Relaxed structures: P63/mmc NiSb(10-10) on I41/a CaWO4(001)

4 cells of NiSb(10-10) on 3 of CaWO4(001), with [0001] along [100]; the film is strained by +2.4% and +0.0% in the plane and −0.9% along its normal. The learned potential PET-MAD placed the film on the substrate, for up to three pairs of terminations. DFT then relaxed up to 6 Å on each side of the interface, with the rest of the substrate held and the rest of the film rigid, and the same atoms of each slab alone.

The interface (21 Ca, 32 Ni, 84 O, 32 Sb and 21 W atoms), relaxed in r2SCAN+rVV10:
190
Lattice="5.2217 0 0 0 15.6651 0 0 0 48" pbc="T T F"
O 4.329 1.166 7.321
O 0.888 4.069 7.32
O 4.329 6.388 7.321
O 0.888 9.291 7.32
O 4.329 11.61 7.321
O 0.888 14.512 7.32
W 5.217 0.004 8.305
Ca 2.607 2.612 8.329
W 5.217 5.226 8.305
Ca 2.607 7.833 8.329
W 5.217 10.448 8.305
Ca 2.607 13.055 8.329
O 1.287 0.911 9.207
O 3.929 4.314 9.205
O 1.287 6.133 9.207
O 3.929 9.536 9.205
O 1.287 11.355 9.207
O 3.929 14.757 9.205
O 3.968 1.751 10.119
O 1.252 3.473 10.121
O 3.968 6.973 10.119
O 1.252 8.695 10.121
O 3.968 12.194 10.119
O 1.252 13.916 10.121
Ca 2.609 0.001 11.06
W 5.221 2.611 11.068
Ca 2.609 5.222 11.06
W 5.221 7.832 11.068
Ca 2.609 10.444 11.06
W 5.221 13.054 11.068
O 0.816 1.363 12.047
O 4.404 3.86 12.047
O 0.816 6.584 12.047
O 4.404 9.082 12.047
O 0.816 11.806 12.047
O 4.404 14.303 12.047
O 3.429 1.351 12.932
O 1.793 3.871 12.932
O 3.429 6.573 12.932
O 1.793 9.092 12.932
O 3.429 11.795 12.932
O 1.793 14.314 12.932
Ca 0 0 13.91
W 2.611 2.611 13.91
Ca 0 5.222 13.91
W 2.611 7.833 13.91
Ca 0 10.443 13.91
W 2.611 13.054 13.91
O 1.351 1.793 14.888
O 3.87 3.429 14.888
O 1.351 7.014 14.888
O 3.87 8.651 14.888
O 1.351 12.236 14.888
O 3.87 13.872 14.888
O 3.87 0.818 15.747
O 1.351 4.404 15.747
O 3.87 6.04 15.747
O 1.351 9.625 15.747
O 3.87 11.262 15.747
O 1.351 14.847 15.747
W 2.611 0 16.725
Ca 0 2.611 16.725
W 2.611 5.222 16.725
Ca 0 7.833 16.725
W 2.611 10.443 16.725
Ca 0 13.054 16.725
O 1.793 1.26 17.703
O 3.429 3.962 17.703
O 1.793 6.481 17.703
O 3.429 9.184 17.703
O 1.793 11.703 17.703
O 3.429 14.406 17.703
O 4.404 1.26 18.561
O 0.818 3.962 18.561
O 4.404 6.481 18.561
O 0.818 9.184 18.561
O 4.404 11.703 18.561
O 0.818 14.406 18.561
W 0 0 19.539
Ca 2.611 2.611 19.539
W 0 5.222 19.539
Ca 2.611 7.833 19.539
W 0 10.443 19.539
Ca 2.611 13.054 19.539
O 1.26 0.818 20.517
O 3.962 4.404 20.517
O 1.26 6.04 20.517
O 3.962 9.625 20.517
O 1.26 11.262 20.517
O 3.962 14.847 20.517
O 3.992 1.785 21.374
O 1.232 3.433 21.387
O 3.99 7.01 21.389
O 1.229 8.658 21.374
O 3.99 12.23 21.384
O 1.231 13.878 21.386
Ca 2.612 0 22.354
W 5.22 2.606 22.378
Ca 2.61 5.221 22.363
W 0.002 7.838 22.38
Ca 2.608 10.443 22.352
W 5.221 13.054 22.382
O 0.894 1.369 23.324
O 4.338 3.852 23.326
O 0.882 6.59 23.328
O 4.323 9.074 23.323
O 0.889 11.813 23.331
O 4.331 14.294 23.331
O 3.558 1.327 24.149
O 1.655 9.111 24.145
O 1.691 3.904 24.193
O 3.528 6.538 24.198
O 3.547 11.768 24.176
O 1.673 14.34 24.182
Ca 0 0.014 25.113
W 2.633 2.608 25.055
Ca 5.22 5.218 25.121
W 2.579 7.831 25.054
Ca 5.217 10.431 25.108
W 2.612 13.053 25.06
O 1.511 1.705 26.067
O 3.778 3.466 26.077
O 1.436 6.974 26.08
O 3.697 8.746 26.063
O 1.484 12.157 26.077
O 3.744 13.944 26.076
Sb 5.115 1.176 28.613
Sb 5.202 5.106 28.609
Sb 0.045 9.028 28.623
Sb 5.182 12.935 28.654
Ni 1.213 3.134 29.734
Ni 3.95 7.069 29.735
Ni 1.212 14.906 29.744
Ni 3.921 3.155 29.757
Ni 1.245 7.053 29.77
Ni 1.247 10.987 29.795
Ni 3.943 10.964 29.752
Ni 3.909 14.887 29.797
Sb 2.566 1.193 30.646
Sb 2.582 5.101 30.637
Sb 2.594 9.014 30.651
Sb 2.578 12.936 30.663
Sb 5.194 3.147 31.937
Sb 5.185 7.058 31.94
Sb 5.18 10.975 31.947
Sb 5.204 14.896 31.946
Ni 1.285 1.193 33.004
Ni 3.874 1.189 33.001
Ni 1.284 5.104 32.999
Ni 3.875 5.1 33
Ni 1.285 9.016 33.004
Ni 3.874 9.014 33.004
Ni 1.286 12.93 33.009
Ni 3.873 12.942 33.009
Sb 2.58 3.145 34.108
Sb 2.58 7.061 34.108
Sb 2.58 10.977 34.108
Sb 2.58 14.894 34.108
Sb 5.19 1.186 35.238
Sb 5.19 5.102 35.238
Sb 5.19 9.019 35.238
Sb 5.19 12.935 35.238
Ni 1.263 3.144 36.343
Ni 3.895 3.144 36.344
Ni 1.263 7.06 36.343
Ni 3.895 7.061 36.344
Ni 1.263 10.976 36.343
Ni 3.895 10.977 36.344
Ni 1.263 14.893 36.343
Ni 3.895 14.893 36.344
Sb 2.58 1.186 37.389
Sb 2.58 5.102 37.389
Sb 2.58 9.018 37.389
Sb 2.58 12.935 37.389
Sb 5.191 3.142 38.685
Sb 5.191 7.058 38.685
Sb 5.191 10.974 38.685
Sb 5.191 14.891 38.685
Ni 1.315 1.183 39.575
Ni 3.843 1.185 39.572
Ni 1.315 5.099 39.575
Ni 3.843 5.101 39.572
Ni 1.315 9.015 39.575
Ni 3.843 9.017 39.572
Ni 1.315 12.932 39.575
Ni 3.843 12.934 39.572
Sb 2.581 3.142 40.718
Sb 2.581 7.059 40.718
Sb 2.581 10.975 40.718
Sb 2.581 14.891 40.718

The strained slab of P63/mmc NiSb(10-10) alone (32 Ni and 32 Sb atoms), relaxed in r2SCAN+rVV10:
64
Lattice="5.2217 0 0 0 15.6651 0 0 0 25.6" pbc="T T F"
Sb 5.186 1.185 6.735
Sb 5.186 5.102 6.735
Sb 5.186 9.018 6.735
Sb 5.186 12.934 6.735
Ni 1.223 3.144 7.89
Ni 3.928 3.143 7.89
Ni 1.223 7.06 7.89
Ni 3.928 7.06 7.89
Ni 1.223 10.976 7.89
Ni 3.928 10.976 7.89
Ni 1.223 14.893 7.89
Ni 3.928 14.892 7.89
Sb 2.575 1.185 8.777
Sb 2.575 5.102 8.777
Sb 2.575 9.018 8.777
Sb 2.575 12.934 8.777
Sb 5.186 3.144 10.069
Sb 5.186 7.061 10.069
Sb 5.186 10.977 10.069
Sb 5.186 14.893 10.069
Ni 1.281 1.186 11.132
Ni 3.869 1.187 11.132
Ni 1.281 5.103 11.132
Ni 3.869 5.103 11.132
Ni 1.281 9.019 11.132
Ni 3.869 9.019 11.132
Ni 1.281 12.935 11.132
Ni 3.869 12.935 11.132
Sb 2.575 3.145 12.234
Sb 2.575 7.061 12.234
Sb 2.575 10.977 12.234
Sb 2.575 14.894 12.234
Sb 5.186 1.186 13.364
Sb 5.186 5.102 13.364
Sb 5.186 9.019 13.364
Sb 5.186 12.935 13.364
Ni 1.258 3.144 14.469
Ni 3.891 3.144 14.47
Ni 1.258 7.06 14.469
Ni 3.891 7.061 14.47
Ni 1.258 10.976 14.469
Ni 3.891 10.977 14.47
Ni 1.258 14.893 14.469
Ni 3.891 14.893 14.47
Sb 2.575 1.186 15.516
Sb 2.575 5.102 15.516
Sb 2.575 9.018 15.516
Sb 2.575 12.935 15.516
Sb 5.187 3.142 16.812
Sb 5.187 7.058 16.812
Sb 5.187 10.974 16.812
Sb 5.187 14.891 16.812
Ni 1.311 1.183 17.701
Ni 3.838 1.185 17.699
Ni 1.311 5.099 17.701
Ni 3.838 5.101 17.699
Ni 1.311 9.015 17.701
Ni 3.838 9.017 17.699
Ni 1.311 12.932 17.701
Ni 3.838 12.934 17.699
Sb 2.577 3.142 18.844
Sb 2.577 7.059 18.844
Sb 2.577 10.975 18.844
Sb 2.577 14.891 18.844
